Relaxed structures from a DFT study of Cl on C's site in SiC (P63mc)

They can include metastable forms and reference structures, such as a clean host or a free molecule. Learned potentials proposed many of the starting structures, and made any amorphous part.

A periodic cell (C199ClSi200, charge +3), relaxed in HSE06:
400
Lattice="15.3638 0 0 -7.6819 13.3055 0 0 0 20.1123" pbc="T T T"
C 3.057 0.004 1.87
C 6.146 0 1.936
C 9.234 0.004 1.87
C 12.294 0.001 1.883
C 15.361 0.001 1.883
C -1.536 2.662 1.884
C 1.534 2.663 1.881
C 4.598 2.673 1.87
C 7.693 2.673 1.87
C 10.758 2.663 1.881
C -3.072 5.322 1.884
C -0.001 5.322 1.884
C 3.07 5.324 1.883
C 6.146 5.324 1.884
C 9.221 5.324 1.883
C -1.536 7.98 1.881
C 1.537 7.98 1.883
C 4.61 7.984 1.885
C 7.681 7.984 1.885
C 10.754 7.98 1.883
C -3.077 10.629 1.87
C 0.004 10.629 1.87
C 3.074 10.644 1.884
C 6.146 10.644 1.885
C 9.217 10.644 1.884
Si -0.003 1.775 2.507
Si 3.064 1.779 2.495
Si 6.146 1.834 2.45
Si 9.227 1.779 2.495
Si 12.294 1.775 2.507
Si -1.536 4.435 2.509
Si 1.534 4.438 2.507
Si 4.605 4.448 2.503
Si 7.686 4.448 2.503
Si 10.757 4.438 2.507
Si -3.074 7.093 2.507
Si 0.001 7.093 2.507
Si 3.074 7.097 2.507
Si 6.146 7.1 2.51
Si 9.217 7.097 2.507
Si -4.619 9.748 2.503
Si -1.536 9.747 2.495
Si 1.546 9.748 2.503
Si 4.612 9.756 2.51
Si 7.679 9.756 2.51
Si -6.159 12.415 2.503
Si -3.125 12.389 2.45
Si 0.052 12.389 2.45
Si 3.086 12.415 2.503
Si 6.145 12.417 2.507
C -0.001 1.774 4.404
C 3.069 1.776 4.398
C 6.145 1.81 4.368
C 9.222 1.776 4.398
C 12.292 1.774 4.404
C -1.536 4.435 4.405
C 1.536 4.436 4.404
C 4.609 4.437 4.404
C 7.682 4.437 4.404
C 10.755 4.436 4.404
C -3.074 7.096 4.404
C 0.001 7.096 4.404
C 3.075 7.098 4.402
C 6.145 7.096 4.406
C 9.216 7.098 4.402
C -4.61 9.756 4.404
C -1.536 9.753 4.398
C 1.537 9.756 4.404
C 4.608 9.758 4.406
C 7.682 9.758 4.406
C -6.147 12.418 4.404
C -3.104 12.4 4.368
C 0.031 12.4 4.368
C 3.074 12.418 4.404
C 6.145 12.416 4.402
Si 6.145 0 4.452
Si 3.052 0.013 5.003
Si 9.239 0.013 5.003
Si 12.298 0.001 5.019
Si 15.356 0.001 5.019
Si -1.536 2.663 5.023
Si 1.525 2.668 5.02
Si 4.587 2.673 5.003
Si 7.704 2.673 5.003
Si 10.766 2.668 5.02
Si -3.071 5.321 5.023
Si -0.002 5.321 5.023
Si 3.068 5.328 5.019
Si 6.145 5.327 5.024
Si 9.223 5.328 5.019
Si -1.536 7.97 5.02
Si 1.539 7.977 5.019
Si 4.61 7.984 5.024
Si 7.681 7.984 5.024
Si 10.752 7.977 5.019
Si -3.072 10.62 5.003
Si -0.001 10.62 5.003
Si 3.076 10.642 5.024
Si 6.145 10.643 5.024
Si 9.215 10.642 5.024
Cl 6.145 0 6.851
C -1.536 2.66 6.912
C 1.533 2.663 6.913
C 4.6 2.685 6.907
C 7.69 2.685 6.907
C 10.758 2.663 6.913
C -3.074 5.323 6.912
C 0.001 5.323 6.912
C 3.072 5.336 6.908
C 6.145 5.32 6.914
C 9.219 5.336 6.908
C -1.536 7.979 6.913
C 1.548 7.976 6.908
C 4.611 7.985 6.912
C 7.68 7.985 6.912
C 10.743 7.976 6.908
C -6.144 10.646 6.914
C -3.089 10.625 6.907
C 0.016 10.625 6.907
C 3.071 10.646 6.914
C 6.145 10.642 6.912
C -4.634 13.301 6.907
C 1.561 13.301 6.907
C 4.621 13.299 6.908
C 7.67 13.299 6.908
Si 1.481 0.894 7.549
Si 10.809 0.894 7.549
Si 13.827 0.89 7.546
Si -0.009 3.553 7.546
Si 3.039 3.592 7.549
Si 9.252 3.592 7.549
Si 12.3 3.553 7.546
Si -1.536 6.199 7.546
Si 1.534 6.208 7.546
Si 4.61 6.217 7.547
Si 7.681 6.217 7.547
Si 10.757 6.208 7.546
Si -3.094 8.819 7.549
Si 0.021 8.819 7.549
Si 3.08 8.867 7.547
Si 6.145 8.87 7.545
Si 9.211 8.867 7.547
Si 4.615 11.527 7.547
Si 7.675 11.527 7.547
Si 6.145 3.57 7.567
Si -4.628 11.521 7.567
Si 1.555 11.521 7.567
Si 4.3 1.065 7.666
Si 7.991 1.066 7.666
Si -1.537 11.175 7.666
C 1.532 0.887 9.436
C 10.759 0.887 9.436
C 13.827 0.888 9.434
C -0.001 3.549 9.434
C 6.145 3.549 9.446
C 12.292 3.549 9.434
C 3.07 3.552 9.436
C 9.221 3.552 9.436
C -1.536 6.208 9.434
C 1.536 6.209 9.434
C 4.609 6.21 9.436
C 7.682 6.21 9.436
C 10.755 6.209 9.434
C -3.075 8.867 9.436
C 0.002 8.867 9.436
C 3.073 8.87 9.436
C 6.145 8.87 9.435
C 9.218 8.87 9.436
C -4.61 11.531 9.446
C 1.537 11.531 9.446
C 4.61 11.532 9.436
C 7.681 11.532 9.436
C 4.592 0.897 9.454
C 7.699 0.897 9.454
C -1.537 11.512 9.454
Si 6.145 0 10.059
Si -1.536 2.662 10.063
Si 1.528 2.666 10.067
Si 4.605 2.694 10.092
Si 7.686 2.694 10.092
Si 10.763 2.666 10.067
Si -3.072 5.322 10.063
Si 0 5.322 10.063
Si 3.072 5.332 10.066
Si 6.145 5.336 10.068
Si 9.219 5.332 10.066
Si -1.536 7.974 10.067
Si 1.544 7.978 10.066
Si 4.612 7.985 10.063
Si 7.679 7.985 10.063
Si 10.747 7.978 10.066
Si -3.099 10.624 10.092
Si 0.026 10.624 10.092
Si 3.085 10.638 10.068
Si 6.145 10.642 10.063
Si 9.206 10.638 10.068
Si -4.64 13.293 10.092
Si 1.567 13.293 10.092
Si 4.618 13.302 10.066
Si 7.673 13.302 10.066
C -0.001 0 11.945
C 6.145 0 11.927
C 12.292 0 11.945
C -1.536 2.661 11.943
C 1.536 2.662 11.944
C 10.755 2.662 11.944
C -3.073 5.322 11.943
C 0 5.322 11.943
C 3.073 5.323 11.945
C 6.146 5.323 11.946
C 9.218 5.323 11.945
C -4.61 7.983 11.945
C -1.536 7.983 11.944
C 1.537 7.983 11.945
C 4.609 7.984 11.944
C 7.682 7.984 11.944
C -6.147 10.644 11.947
C 3.074 10.644 11.947
C 6.145 10.644 11.944
C 3.07 0 11.955
C 9.221 0 11.955
C 4.607 2.664 11.954
C 7.683 2.664 11.954
C -3.074 10.642 11.955
C 0.001 10.642 11.955
Si -0.003 1.775 12.577
Si 3.066 1.778 12.584
Si 6.145 1.778 12.581
Si 9.225 1.778 12.584
Si 12.294 1.775 12.577
Si -1.536 4.435 12.576
Si 1.535 4.437 12.577
Si 4.608 4.444 12.584
Si 7.683 4.444 12.584
Si 10.756 4.437 12.577
Si -3.074 7.094 12.577
Si 0.001 7.094 12.577
Si 3.074 7.097 12.578
Si 6.146 7.1 12.578
Si 9.217 7.097 12.578
Si -4.616 9.753 12.584
Si -1.536 9.75 12.584
Si 1.543 9.753 12.584
Si 4.612 9.756 12.578
Si 7.679 9.756 12.578
Si -6.153 12.415 12.584
Si -3.076 12.417 12.581
Si 0.003 12.417 12.581
Si 3.08 12.415 12.584
Si 6.145 12.417 12.578
C 0 1.774 14.464
C 3.072 1.775 14.467
C 6.146 1.772 14.464
C 9.219 1.775 14.467
C 12.291 1.774 14.464
C -1.536 4.435 14.463
C 1.536 4.436 14.464
C 4.609 4.436 14.468
C 7.682 4.436 14.468
C 10.755 4.436 14.464
C -3.073 7.096 14.464
C 0 7.096 14.464
C 3.073 7.097 14.464
C 6.146 7.097 14.465
C 9.218 7.097 14.464
C -4.61 9.757 14.468
C -1.536 9.757 14.467
C 1.537 9.757 14.468
C 4.61 9.757 14.465
C 7.681 9.757 14.465
C -6.146 12.418 14.468
C -3.071 12.42 14.464
C -0.002 12.42 14.464
C 3.073 12.418 14.468
C 6.146 12.418 14.464
Si -0.002 0.001 15.087
Si 3.071 0.001 15.088
Si 6.145 0 15.089
Si 9.22 0.001 15.088
Si 12.293 0.001 15.087
Si -1.536 2.662 15.086
Si 1.534 2.663 15.086
Si 4.608 2.662 15.088
Si 7.683 2.662 15.088
Si 10.757 2.663 15.086
Si -3.072 5.322 15.086
Si -0.001 5.322 15.086
Si 3.071 5.324 15.087
Si 6.146 5.325 15.089
Si 9.22 5.324 15.087
Si -4.61 7.982 15.087
Si -1.536 7.98 15.086
Si 1.537 7.982 15.087
Si 4.609 7.984 15.087
Si 7.682 7.984 15.087
Si -3.073 10.643 15.088
Si 0 10.643 15.088
Si 3.075 10.643 15.089
Si 6.146 10.644 15.087
Si 9.216 10.643 15.089
C -0.001 0 16.97
C 3.073 0 16.972
C 6.146 0 16.973
C 9.218 0 16.972
C 12.292 0 16.97
C -1.536 2.661 16.97
C 1.535 2.662 16.969
C 4.609 2.661 16.972
C 7.682 2.661 16.972
C 10.756 2.662 16.969
C -3.073 5.322 16.97
C 0 5.322 16.97
C 3.073 5.323 16.97
C 6.146 5.324 16.971
C 9.219 5.323 16.97
C -4.61 7.983 16.97
C -1.536 7.982 16.969
C 1.537 7.983 16.97
C 4.609 7.984 16.971
C 7.682 7.984 16.971
C -6.147 10.644 16.971
C -3.072 10.645 16.972
C 0 10.645 16.972
C 3.074 10.644 16.971
C 6.146 10.644 16.971
Si 1.533 0.889 17.593
Si 4.609 0.887 17.596
Si 7.682 0.887 17.596
Si 10.758 0.889 17.593
Si 13.827 0.888 17.597
Si -0.001 3.549 17.596
Si 12.292 3.549 17.596
Si 3.07 3.55 17.593
Si 6.146 3.551 17.594
Si 9.221 3.55 17.593
Si -1.536 6.208 17.596
Si 1.536 6.209 17.597
Si 4.609 6.21 17.597
Si 7.682 6.21 17.597
Si 10.755 6.209 17.597
Si -3.073 8.867 17.593
Si 0 8.867 17.593
Si 3.073 8.87 17.597
Si 6.146 8.871 17.598
Si 9.218 8.87 17.597
Si -4.612 11.53 17.594
Si -1.536 11.532 17.596
Si 1.539 11.53 17.594
Si 4.61 11.532 17.597
Si 7.681 11.531 17.597
C 1.533 0.89 19.485
C 4.61 0.887 19.497
C 7.681 0.887 19.497
C 10.758 0.89 19.485
C 13.827 0.888 19.489
C -0.001 3.549 19.489
C 12.292 3.549 19.489
C 3.069 3.55 19.485
C 6.146 3.55 19.487
C 9.222 3.55 19.485
C -1.536 6.208 19.489
C 1.536 6.209 19.489
C 4.609 6.21 19.49
C 7.682 6.21 19.49
C 10.756 6.209 19.489
C -3.073 8.866 19.485
C 0 8.866 19.485
C 3.073 8.87 19.49
C 6.146 8.871 19.49
C 9.218 8.87 19.49
C -4.611 11.531 19.487
C -1.536 11.533 19.497
C 1.538 11.531 19.487
C 4.61 11.532 19.49
C 7.681 11.532 19.49
Si 3.063 0.001 20.091
Si 6.146 0 20.102
Si 9.228 0.001 20.091
Si 12.294 0 20.105
Si 15.361 0 20.105
Si -1.536 2.662 20.106
Si 1.533 2.663 20.102
Si 4.604 2.67 20.091
Si 7.687 2.67 20.091
Si 10.758 2.663 20.102
Si -3.072 5.322 20.106
Si -0.001 5.322 20.106
Si 3.072 5.325 20.104
Si 6.146 5.326 20.105
Si 9.22 5.325 20.105
Si -1.536 7.979 20.102
Si 1.538 7.981 20.105
Si 4.61 7.984 20.107
Si 7.681 7.984 20.107
Si 10.753 7.981 20.105
Si -3.077 10.636 20.091
Si 0.004 10.636 20.091
Si 3.076 10.643 20.105
Si 6.146 10.644 20.107
Si 9.215 10.643 20.105

A periodic cell (C199ClSi200, charge +2, net moment 1 μB), relaxed in HSE06:
400
Lattice="15.3638 0 0 -7.6819 13.3055 0 0 0 20.1123" pbc="T T T"
Si -4.61 7.984 -0.002
Si 4.61 7.984 -0.002
Si 7.682 7.984 -0.001
Si -6.146 10.643 -0.002
Si -3.073 10.644 -0.002
Si 3.073 10.644 -0.002
Si 6.146 10.643 -0.002
C 6.146 0 1.884
C 9.218 0 1.884
C 1.538 2.66 1.882
C 4.612 2.662 1.882
C 7.682 2.662 1.884
C 10.752 2.662 1.882
C 13.826 2.66 1.882
C 0 5.324 1.881
C 3.075 5.323 1.882
C 6.146 5.323 1.885
C 9.218 5.323 1.885
C 12.289 5.323 1.882
C -4.61 7.984 1.885
C -1.538 7.985 1.882
C 1.538 7.985 1.882
C 4.61 7.984 1.885
C 7.682 7.983 1.886
C -6.146 10.644 1.886
C -3.073 10.644 1.885
C 0 10.645 1.884
C 3.073 10.644 1.885
C 6.146 10.644 1.886
C -4.609 13.303 1.882
C 4.609 13.303 1.882
C 7.682 13.303 1.882
Si 0 1.77 2.494
Si 3.079 1.77 2.497
Si 6.147 1.773 2.508
Si 9.216 1.773 2.508
Si 12.284 1.77 2.497
Si -1.54 4.437 2.494
Si 1.54 4.437 2.494
Si 4.612 4.436 2.507
Si 7.682 4.436 2.51
Si 10.752 4.436 2.507
Si -3.074 7.098 2.508
Si 0 7.104 2.498
Si 3.074 7.098 2.508
Si 6.146 7.097 2.511
Si 9.218 7.097 2.511
Si -4.609 9.757 2.511
Si -1.537 9.759 2.509
Si 1.537 9.759 2.509
Si 4.609 9.757 2.511
Si 7.682 9.756 2.511
Si -6.145 12.416 2.508
Si -3.071 12.417 2.509
Si 0 12.419 2.509
Si 3.071 12.417 2.509
Si 6.145 12.416 2.508
C 0 1.771 4.395
C 3.085 1.767 4.393
C 6.148 1.773 4.403
C 9.216 1.773 4.403
C 12.279 1.767 4.393
C -1.539 4.436 4.394
C 1.539 4.436 4.394
C 4.611 4.434 4.403
C 7.682 4.435 4.404
C 10.753 4.434 4.403
C -3.073 7.097 4.404
C 0 7.11 4.393
C 3.073 7.097 4.404
C 6.145 7.096 4.405
C 9.218 7.096 4.405
C -4.609 9.757 4.405
C -1.536 9.76 4.402
C 1.536 9.759 4.402
C 4.609 9.757 4.405
C 7.682 9.757 4.406
C -6.145 12.418 4.405
C -3.071 12.417 4.403
C 0 12.419 4.402
C 3.071 12.417 4.403
C 6.145 12.418 4.405
Si 6.147 -0.001 5.021
Si 9.216 -0.001 5.021
Si 1.556 2.65 4.964
Si 4.618 2.661 5.016
Si 7.682 2.661 5.02
Si 10.746 2.661 5.016
Si 13.808 2.65 4.964
Si 0 5.345 4.968
Si 3.08 5.325 5.014
Si 6.148 5.324 5.022
Si 9.216 5.324 5.022
Si 12.284 5.325 5.014
Si -4.611 7.984 5.023
Si -1.54 7.99 5.018
Si 1.54 7.99 5.018
Si 4.611 7.984 5.023
Si 7.682 7.983 5.024
Si -3.072 10.644 5.021
Si 0 10.647 5.02
Si 3.072 10.644 5.021
Si 6.146 10.641 5.023
Si 9.218 10.641 5.023
Si -4.604 13.298 5.016
Si 4.604 13.298 5.016
Si 7.682 13.298 5.016
C 0 -0.001 6.917
C 3.076 -0.001 6.909
C 6.147 0 6.91
C 9.217 0 6.91
C 12.288 -0.001 6.909
C 1.553 2.65 6.884
C 4.611 2.658 6.909
C 7.682 2.659 6.91
C 10.753 2.658 6.909
C 13.811 2.65 6.884
C 0 5.34 6.886
C 3.075 5.32 6.91
C 6.146 5.322 6.912
C 9.218 5.322 6.912
C 12.289 5.32 6.91
C -4.608 7.983 6.913
C -1.535 7.985 6.908
C 1.535 7.985 6.908
C 4.608 7.983 6.913
C 7.682 7.983 6.912
C -6.145 10.644 6.912
C -3.071 10.645 6.91
C 0 10.648 6.906
C 3.071 10.645 6.91
C 6.145 10.644 6.912
Si 0 3.548 7.168
Si 1.543 0.869 7.523
Si 4.616 0.883 7.536
Si 7.682 0.886 7.539
Si 10.748 0.883 7.536
Si 13.821 0.869 7.523
Si 3.091 3.552 7.522
Si 6.151 3.55 7.535
Si 9.212 3.55 7.535
Si 12.273 3.552 7.522
Si -1.552 6.221 7.528
Si 1.552 6.221 7.528
Si 4.616 6.213 7.54
Si 7.682 6.211 7.54
Si 10.748 6.213 7.54
Si -3.075 8.874 7.542
Si 0 8.88 7.536
Si 3.075 8.874 7.542
Si 6.146 8.868 7.541
Si 9.218 8.868 7.541
Si -4.606 11.524 7.536
Si -1.535 11.531 7.539
Si 1.535 11.531 7.539
Si 4.606 11.524 7.536
Si 7.682 11.521 7.54
C 1.549 0.857 9.429
C 4.614 0.884 9.433
C 7.682 0.888 9.433
C 10.75 0.884 9.433
C 13.815 0.857 9.429
C 3.098 3.547 9.429
C 12.265 3.547 9.429
Cl 0 3.552 9.432
C 6.156 3.553 9.43
C 9.208 3.553 9.43
C -1.579 6.233 9.415
C 1.579 6.233 9.415
C 4.611 6.208 9.433
C 7.682 6.21 9.433
C 10.752 6.208 9.433
C -3.081 8.883 9.433
C 0 8.89 9.425
C 3.081 8.883 9.433
C 6.147 8.868 9.433
C 9.217 8.868 9.433
C -4.608 11.519 9.43
C -1.537 11.534 9.433
C 1.537 11.534 9.433
C 4.608 11.519 9.43
C 7.682 11.529 9.433
Si 4.659 2.651 10.063
Si 7.682 2.659 10.059
Si 10.705 2.651 10.063
Si 3.086 5.335 10.069
Si 6.151 5.327 10.059
Si 9.213 5.327 10.059
Si 12.277 5.335 10.069
Si -4.61 7.987 10.058
Si -1.54 8.023 10.071
Si 1.54 8.023 10.071
Si 4.61 7.987 10.058
Si 7.682 7.982 10.057
Si -3.07 10.644 10.059
Si 3.07 10.644 10.059
Si 6.145 10.635 10.059
Si 9.219 10.635 10.059
Si 0 10.655 10.058
Si -4.574 13.263 10.063
Si -1.528 13.3 10.06
Si 1.528 13.3 10.06
Si 4.574 13.263 10.063
Si 7.682 13.282 10.072
Si 1.841 2.481 10.182
Si 13.522 2.481 10.182
Si 0 5.91 10.272
C 6.147 0 11.944
C 9.217 0 11.944
C 4.615 2.66 11.945
C 7.682 2.662 11.942
C 10.748 2.66 11.945
C -3.074 5.323 11.944
C 3.074 5.324 11.944
C 6.146 5.322 11.942
C 9.217 5.322 11.942
C 4.612 7.983 11.942
C 7.682 7.983 11.941
C 10.752 7.983 11.942
C -6.145 10.643 11.941
C -3.074 10.648 11.943
C 0 10.646 11.944
C 3.074 10.648 11.943
C 6.145 10.643 11.941
C -4.604 13.301 11.945
C 4.604 13.301 11.945
C 7.682 13.3 11.944
C 1.549 2.651 11.966
C 13.815 2.651 11.966
C 0 5.316 11.999
C -1.551 7.997 11.956
C 1.551 7.998 11.956
Si 0 1.752 12.587
Si 3.109 1.753 12.609
Si 6.155 1.771 12.58
Si 9.209 1.771 12.58
Si 12.255 1.753 12.609
Si -1.55 4.445 12.59
Si 1.55 4.445 12.59
Si 4.617 4.438 12.579
Si 7.682 4.436 12.576
Si 10.747 4.438 12.579
Si -3.079 7.107 12.582
Si 0 7.135 12.59
Si 3.079 7.107 12.582
Si 6.147 7.098 12.574
Si 9.217 7.098 12.574
Si -4.607 9.756 12.575
Si -1.541 9.767 12.583
Si 1.541 9.767 12.583
Si 4.607 9.756 12.575
Si 7.682 9.754 12.575
Si -6.141 12.408 12.58
Si -3.065 12.413 12.58
Si 0 12.417 12.577
Si 3.065 12.413 12.58
Si 6.141 12.408 12.58
C 0 1.775 14.463
C 3.077 1.772 14.478
C 6.147 1.774 14.466
C 9.217 1.774 14.466
C 12.287 1.772 14.478
C -1.539 4.434 14.467
C 1.539 4.434 14.467
C 4.61 4.435 14.465
C 7.682 4.435 14.464
C 10.754 4.435 14.465
C -3.073 7.096 14.468
C 0 7.108 14.477
C 3.073 7.096 14.468
C 6.146 7.097 14.463
C 9.218 7.097 14.463
C -4.609 9.758 14.464
C -1.536 9.762 14.469
C 1.536 9.762 14.469
C 4.609 9.758 14.464
C 7.682 9.757 14.463
C -6.145 12.419 14.465
C -3.072 12.419 14.466
C 0 12.42 14.466
C 3.072 12.419 14.466
C 6.145 12.419 14.465
Si 6.147 0 15.091
Si 9.217 0 15.091
Si -1.538 2.663 15.094
Si 1.538 2.663 15.094
Si 4.616 2.664 15.095
Si 7.682 2.663 15.09
Si 10.747 2.664 15.095
Si 0 5.33 15.089
Si 3.077 5.325 15.092
Si 6.148 5.324 15.088
Si 9.216 5.324 15.088
Si 12.287 5.325 15.092
Si -4.611 7.984 15.089
Si -1.538 7.989 15.094
Si 1.538 7.989 15.094
Si 4.611 7.984 15.089
Si 7.682 7.983 15.087
Si -3.073 10.644 15.091
Si 0 10.647 15.092
Si 3.073 10.644 15.091
Si 6.145 10.641 15.088
Si 9.218 10.641 15.088
Si -4.607 13.299 15.096
Si 4.607 13.299 15.096
Si 7.682 13.301 15.09
C 0 0 16.971
C 3.073 -0.001 16.974
C 6.146 0 16.973
C 9.218 0 16.973
C 12.291 -0.001 16.974
C -1.536 2.661 16.972
C 1.536 2.661 16.972
C 4.61 2.662 16.974
C 7.682 2.662 16.972
C 10.754 2.662 16.974
C -3.073 5.322 16.973
C 0 5.323 16.97
C 3.073 5.322 16.973
C 6.146 5.323 16.971
C 9.218 5.323 16.971
C -4.61 7.984 16.971
C -1.538 7.985 16.975
C 1.538 7.985 16.975
C 4.61 7.984 16.971
C 7.682 7.984 16.97
C -6.146 10.644 16.971
C -3.074 10.645 16.973
C 0 10.646 16.974
C 3.074 10.645 16.973
C 6.146 10.644 16.971
Si 1.537 0.886 17.601
Si 4.61 0.887 17.602
Si 7.682 0.887 17.601
Si 10.753 0.887 17.602
Si 13.827 0.886 17.601
Si 0 3.55 17.6
Si 3.074 3.549 17.601
Si 6.147 3.55 17.601
Si 9.217 3.55 17.601
Si 12.29 3.549 17.601
Si -1.537 6.211 17.6
Si 1.537 6.211 17.6
Si 4.611 6.211 17.6
Si 7.682 6.21 17.6
Si 10.753 6.211 17.6
Si -3.075 8.871 17.602
Si 0 8.872 17.602
Si 3.075 8.871 17.602
Si 6.146 8.87 17.6
Si 9.218 8.87 17.6
Si -4.609 11.529 17.602
Si -1.537 11.532 17.602
Si 1.537 11.532 17.602
Si 4.61 11.529 17.602
Si 7.682 11.53 17.6
C 1.536 0.886 19.49
C 4.609 0.887 19.491
C 7.682 0.888 19.491
C 10.755 0.887 19.491
C 13.828 0.886 19.49
C 0 3.548 19.49
C 3.073 3.548 19.49
C 6.146 3.549 19.491
C 9.218 3.549 19.491
C 12.291 3.548 19.49
C -1.537 6.21 19.49
C 1.537 6.21 19.49
C 4.61 6.21 19.49
C 7.682 6.21 19.491
C 10.754 6.21 19.49
C -3.074 8.871 19.491
C 0 8.871 19.492
C 3.074 8.871 19.491
C 6.146 8.87 19.491
C 9.218 8.87 19.491
C -4.61 11.531 19.491
C -1.537 11.532 19.492
C 1.537 11.532 19.492
C 4.61 11.531 19.491
C 7.682 11.531 19.49
Si 6.146 0 20.11
Si 9.218 0 20.11
Si -1.537 2.661 20.105
Si 1.537 2.661 20.105
Si 4.611 2.661 20.107
Si 7.682 2.661 20.11
Si 10.753 2.661 20.107
Si -3.075 5.324 20.107
Si 0 5.324 20.105
Si 3.075 5.324 20.107
Si 6.146 5.323 20.11
Si 9.217 5.323 20.11
Si -1.538 7.985 20.108
Si 1.538 7.985 20.108
Si 0 10.645 20.11
Si -7.682 13.303 20.107
Si -4.609 13.304 20.108
Si 4.609 13.304 20.108
